Relaxed surfaces of Zr3N2In2 (R-3m)

Miller indices refer to the conventional cell with roughly a = 3.3 Å, c = 37.4 Å. A slab's termination, or an adsorbate's site, needn't be the most stable one. Unless it was free, the lattice is the bulk crystal's, which may come from another functional.

A (0001) slab (2 In, 2 N and 3 Zr atoms), relaxed in r2SCAN:
7
Lattice="3.2705 0 0 -1.6352 2.8323 0 0 0 25.1703" pbc="T T F"
In 0 0 7.48
Zr 0 1.888 9.965
N 1.635 0.944 11.294
Zr 0 0 12.585
N 0 1.888 13.877
Zr 1.635 0.944 15.205
In 0 0 17.69
